Relaxed structures from a DFT study of CH3CH2CH2C adsorbed on Ru/Si-terminated CsCl-type RuSi(110)

They can include metastable forms and reference structures, such as a clean host or a free molecule. Learned potentials proposed many of the starting structures, and made any amorphous part.

A slab (C4H7Ru32Si32), relaxed in rev-vdW-DF2 with the first 32 atoms held:
75
Lattice="10.1525 0 0 -3.3842 9.5719 0 0 0 25" pbc="T T F"
Ru 0.846 1.196 6
Si 3.384 1.196 6
Ru 5.922 1.196 6
Si 8.46 1.196 6
Si 0 3.59 6
Ru 2.538 3.59 6
Si 5.076 3.59 6
Ru 7.614 3.59 6
Ru -0.846 5.982 6
Si 1.692 5.982 6
Ru 4.23 5.982 6
Si 6.768 5.982 6
Si -1.692 8.375 6
Ru 0.846 8.375 6
Si 3.384 8.375 6
Ru 5.922 8.375 6
Si 0 0 8.072
Ru 2.538 0 8.072
Si 5.076 0 8.072
Ru 7.614 0 8.072
Ru -0.846 2.393 8.072
Si 1.692 2.393 8.072
Ru 4.23 2.393 8.072
Si 6.768 2.393 8.072
Si -1.692 4.786 8.072
Ru 0.846 4.786 8.072
Si 3.384 4.786 8.072
Ru 5.922 4.786 8.072
Ru -2.538 7.179 8.072
Si 0 7.179 8.072
Ru 2.538 7.179 8.072
Si 5.076 7.179 8.072
Ru 0.844 1.188 10.09
Ru 5.906 1.208 10.073
Ru 2.547 3.595 10.09
Si 5.072 3.58 10.144
Ru 7.628 3.589 10.092
Ru -0.842 5.968 10.091
Si -1.687 8.383 10.145
Ru 0.831 8.385 10.075
Ru 5.922 8.355 10.149
Si 3.384 1.197 10.192
Si 8.459 1.208 10.168
Si 0.018 3.577 10.187
Si 1.682 5.982 10.168
Ru 4.251 5.993 10.152
Si 6.777 5.976 10.183
Si 3.355 8.399 10.165
Ru 7.569 0.078 12.108
Ru -0.826 2.361 12.131
Ru 4.258 2.426 12.121
Ru 0.885 4.778 12.131
Ru 2.456 7.2 12.109
Ru -0.868 9.538 12.12
Si 5.051 0.021 12.23
Si 1.709 2.382 12.244
Si -1.595 4.716 12.213
Ru 6.021 4.741 12.168
Si 3.419 4.813 12.248
Ru -2.459 7.105 12.163
Si 4.854 7.352 12.31
Si 6.749 9.528 12.266
Si 6.787 2.426 12.371
Si -0.019 7.154 12.36
C 6.085 6.464 13.351
C 6.309 6.406 14.837
H 3.444 6.811 14.807
H 7.244 5.847 15.027
H 4.919 4.786 15.228
H 6.481 7.436 15.208
C 5.171 5.768 15.665
C 3.923 6.635 15.786
H 4.163 7.621 16.214
H 3.171 6.155 16.43
H 5.576 5.568 16.671

A slab (C4H7Ru32Si32), relaxed in rev-vdW-DF2 with the first 32 atoms held:
75
Lattice="10.1525 0 0 -3.3842 9.5719 0 0 0 25" pbc="T T F"
Ru 0.846 1.196 6
Si 3.384 1.196 6
Ru 5.922 1.196 6
Si 8.46 1.196 6
Si 0 3.59 6
Ru 2.538 3.59 6
Si 5.076 3.59 6
Ru 7.614 3.59 6
Ru -0.846 5.982 6
Si 1.692 5.982 6
Ru 4.23 5.982 6
Si 6.768 5.982 6
Si -1.692 8.375 6
Ru 0.846 8.375 6
Si 3.384 8.375 6
Ru 5.922 8.375 6
Si 0 0 8.072
Ru 2.538 0 8.072
Si 5.076 0 8.072
Ru 7.614 0 8.072
Ru -0.846 2.393 8.072
Si 1.692 2.393 8.072
Ru 4.23 2.393 8.072
Si 6.768 2.393 8.072
Si -1.692 4.786 8.072
Ru 0.846 4.786 8.072
Si 3.384 4.786 8.072
Ru 5.922 4.786 8.072
Ru -2.538 7.179 8.072
Si 0 7.179 8.072
Ru 2.538 7.179 8.072
Si 5.076 7.179 8.072
Ru 0.862 1.196 10.091
Ru 5.93 1.202 10.09
Si 8.456 1.187 10.143
Ru 2.543 3.575 10.091
Ru -0.846 5.961 10.15
Si 1.698 5.99 10.144
Ru 4.214 5.993 10.074
Ru 0.843 8.367 10.09
Ru 5.906 8.387 10.073
Si 3.402 1.184 10.188
Si 0.009 3.583 10.182
Si 5.066 3.589 10.169
Ru 7.635 3.598 10.15
Si 6.737 6.006 10.165
Si -1.694 8.386 10.169
Si 3.383 8.376 10.192
Ru 7.641 0.035 12.12
Ru 4.269 2.385 12.132
Ru 5.837 4.808 12.109
Ru 2.515 7.144 12.12
Ru 7.567 7.255 12.108
Ru -0.826 9.54 12.131
Ru -0.745 2.346 12.165
Si 1.79 2.324 12.215
Ru 0.928 4.711 12.164
Si 5.049 7.199 12.232
Si 1.709 9.561 12.242
Si 6.804 2.426 12.254
Si 8.227 4.954 12.307
Si -0.021 7.133 12.265
Si 0.018 0.031 12.367
Si 3.365 4.762 12.366
C -0.68 4.071 13.34
C -0.545 4.032 14.835
H 0.371 3.475 15.11
H 8.265 2.377 15.213
H -0.401 5.068 15.201
H 7.488 3.964 15.272
C 8.4 3.414 15.564
C 8.574 3.442 17.079
H -0.682 2.882 17.386
H -1.473 4.473 17.449
H 7.708 2.991 17.584

A slab (C4H7Ru32Si32), relaxed in rev-vdW-DF2 with the first 32 atoms held:
75
Lattice="10.1525 0 0 -3.3842 9.5719 0 0 0 25" pbc="T T F"
Ru 0.846 1.196 6
Si 3.384 1.196 6
Ru 5.922 1.196 6
Si 8.46 1.196 6
Si 0 3.59 6
Ru 2.538 3.59 6
Si 5.076 3.59 6
Ru 7.614 3.59 6
Ru -0.846 5.982 6
Si 1.692 5.982 6
Ru 4.23 5.982 6
Si 6.768 5.982 6
Si -1.692 8.375 6
Ru 0.846 8.375 6
Si 3.384 8.375 6
Ru 5.922 8.375 6
Si 0 0 8.072
Ru 2.538 0 8.072
Si 5.076 0 8.072
Ru 7.614 0 8.072
Ru -0.846 2.393 8.072
Si 1.692 2.393 8.072
Ru 4.23 2.393 8.072
Si 6.768 2.393 8.072
Si -1.692 4.786 8.072
Ru 0.846 4.786 8.072
Si 3.384 4.786 8.072
Ru 5.922 4.786 8.072
Ru -2.538 7.179 8.072
Si 0 7.179 8.072
Ru 2.538 7.179 8.072
Si 5.076 7.179 8.072
Ru 0.842 1.199 10.087
Ru 5.92 1.199 10.093
Ru 2.536 3.587 10.097
Ru 7.616 3.588 10.099
Ru -0.846 5.981 10.097
Ru 4.229 5.979 10.081
Ru 0.847 8.373 10.094
Ru 5.923 8.374 10.098
Si 3.385 1.203 10.179
Si 8.457 1.199 10.184
Si 0.006 3.592 10.185
Si 5.07 3.59 10.181
Si 1.693 5.976 10.18
Si 6.771 5.98 10.185
Si -1.686 8.373 10.185
Si 3.379 8.375 10.181
Ru 2.542 0.019 12.119
Ru 7.599 0.003 12.115
Ru -0.834 2.397 12.13
Ru 4.235 2.392 12.129
Ru 0.846 4.791 12.13
Ru 5.905 4.79 12.124
Ru -2.535 7.177 12.124
Ru 2.545 7.161 12.122
Si 5.101 0.003 12.262
Si 0.055 0.064 12.275
Si 1.715 2.422 12.28
Si 6.764 2.371 12.25
Si -1.694 4.818 12.262
Si 3.369 4.761 12.288
Si 5.039 7.133 12.283
Si -0.022 7.177 12.262
C 5.941 8.396 13.384
H 9.358 1.657 14.536
C 5.928 8.345 14.903
H 7.539 -0.001 15.099
H 5.496 7.38 15.222
H 6.97 8.352 15.272
C 9.235 1.265 15.568
C 5.147 9.486 15.58
H 0.091 1.202 16.008
H 8.66 2.022 16.122
H 4.96 9.189 16.626

A slab (C4H7Ru32Si32), relaxed in rev-vdW-DF2 with the first 32 atoms held:
75
Lattice="10.1525 0 0 -3.3842 9.5719 0 0 0 25" pbc="T T F"
Ru 0.846 1.196 6
Si 3.384 1.196 6
Ru 5.922 1.196 6
Si 8.46 1.196 6
Si 0 3.59 6
Ru 2.538 3.59 6
Si 5.076 3.59 6
Ru 7.614 3.59 6
Ru -0.846 5.982 6
Si 1.692 5.982 6
Ru 4.23 5.982 6
Si 6.768 5.982 6
Si -1.692 8.375 6
Ru 0.846 8.375 6
Si 3.384 8.375 6
Ru 5.922 8.375 6
Si 0 0 8.072
Ru 2.538 0 8.072
Si 5.076 0 8.072
Ru 7.614 0 8.072
Ru -0.846 2.393 8.072
Si 1.692 2.393 8.072
Ru 4.23 2.393 8.072
Si 6.768 2.393 8.072
Si -1.692 4.786 8.072
Ru 0.846 4.786 8.072
Si 3.384 4.786 8.072
Ru 5.922 4.786 8.072
Ru -2.538 7.179 8.072
Si 0 7.179 8.072
Ru 2.538 7.179 8.072
Si 5.076 7.179 8.072
Ru 0.831 1.195 10.091
Si 3.389 1.203 10.145
Ru 5.915 1.192 10.09
Ru 2.552 3.578 10.075
Ru 7.617 3.6 10.09
Ru 4.246 5.97 10.073
Si 6.76 5.975 10.143
Ru 0.826 8.368 10.149
Ru 5.917 8.389 10.092
Si 8.443 1.209 10.187
Si 0.003 3.579 10.168
Si 5.077 3.589 10.192
Ru -0.843 6.005 10.152
Si 1.724 5.962 10.165
Si -1.701 8.381 10.183
Si 3.395 8.377 10.168
Ru 7.577 0.008 12.131
Ru 4.205 2.36 12.12
Ru 9.285 2.426 12.13
Ru 0.893 4.715 12.109
Ru 5.944 4.822 12.12
Ru 2.627 7.162 12.108
Ru 2.441 0.049 12.164
Si 10.054 0.067 12.213
Si 6.752 2.404 12.244
Si -1.679 4.827 12.247
Si 3.412 4.768 12.23
Ru 7.538 7.256 12.167
Si 0.236 7.027 12.311
Si 1.657 9.538 12.267
Si 1.675 2.366 12.36
Si 5.1 7.207 12.371
C -1.013 7.889 13.351
H 0.177 5.502 14.8
C -1.146 8.074 14.837
H -1.983 8.772 15.028
H 7.931 6.228 15.215
H -0.232 8.575 15.215
C -1.378 6.786 15.658
C -0.15 5.891 15.779
H 0.701 6.439 16.214
H -0.358 5.019 16.418
H -1.704 7.097 16.664

A slab (C4H7Ru32Si32), relaxed in rev-vdW-DF2 with the first 32 atoms held:
75
Lattice="10.1525 0 0 -3.3842 9.5719 0 0 0 25" pbc="T T F"
Ru 0.846 1.196 6
Si 3.384 1.196 6
Ru 5.922 1.196 6
Si 8.46 1.196 6
Si 0 3.59 6
Ru 2.538 3.59 6
Si 5.076 3.59 6
Ru 7.614 3.59 6
Ru -0.846 5.982 6
Si 1.692 5.982 6
Ru 4.23 5.982 6
Si 6.768 5.982 6
Si -1.692 8.375 6
Ru 0.846 8.375 6
Si 3.384 8.375 6
Ru 5.922 8.375 6
Si 0 0 8.072
Ru 2.538 0 8.072
Si 5.076 0 8.072
Ru 7.614 0 8.072
Ru -0.846 2.393 8.072
Si 1.692 2.393 8.072
Ru 4.23 2.393 8.072
Si 6.768 2.393 8.072
Si -1.692 4.786 8.072
Ru 0.846 4.786 8.072
Si 3.384 4.786 8.072
Ru 5.922 4.786 8.072
Ru -2.538 7.179 8.072
Si 0 7.179 8.072
Ru 2.538 7.179 8.072
Si 5.076 7.179 8.072
Ru 0.858 1.196 10.094
Ru 5.931 1.203 10.089
Si 8.456 1.187 10.143
Ru 2.543 3.573 10.091
Ru -0.846 5.961 10.148
Si 1.697 5.99 10.143
Ru 4.215 5.993 10.073
Ru 0.842 8.368 10.089
Ru 5.907 8.387 10.074
Si 3.402 1.185 10.188
Si 0.009 3.583 10.184
Si 5.065 3.588 10.168
Ru 7.638 3.596 10.154
Si 6.737 6.005 10.165
Si -1.693 8.384 10.168
Si 3.383 8.375 10.189
Ru 7.637 0.031 12.117
Ru 4.27 2.384 12.132
Ru 5.837 4.805 12.107
Ru 2.515 7.146 12.118
Ru 7.567 7.251 12.107
Ru -0.828 9.541 12.13
Si 1.794 2.328 12.217
Ru -0.74 2.351 12.176
Ru 0.931 4.715 12.162
Si 5.047 7.194 12.235
Si 1.706 9.559 12.242
Si 0.017 0.026 12.337
Si 6.803 2.426 12.254
Si 8.228 4.948 12.307
Si -0.021 7.135 12.266
Si 3.368 4.764 12.37
C -0.676 4.075 13.347
C -0.506 4.138 14.841
H 8.679 1.474 14.895
H 0.451 3.662 15.129
H -0.414 5.206 15.114
H 7.536 3.746 15.177
C 8.498 3.507 15.665
C 8.641 2.002 15.86
H 7.794 1.591 16.43
H -0.585 1.762 16.406
H 8.476 4.004 16.649
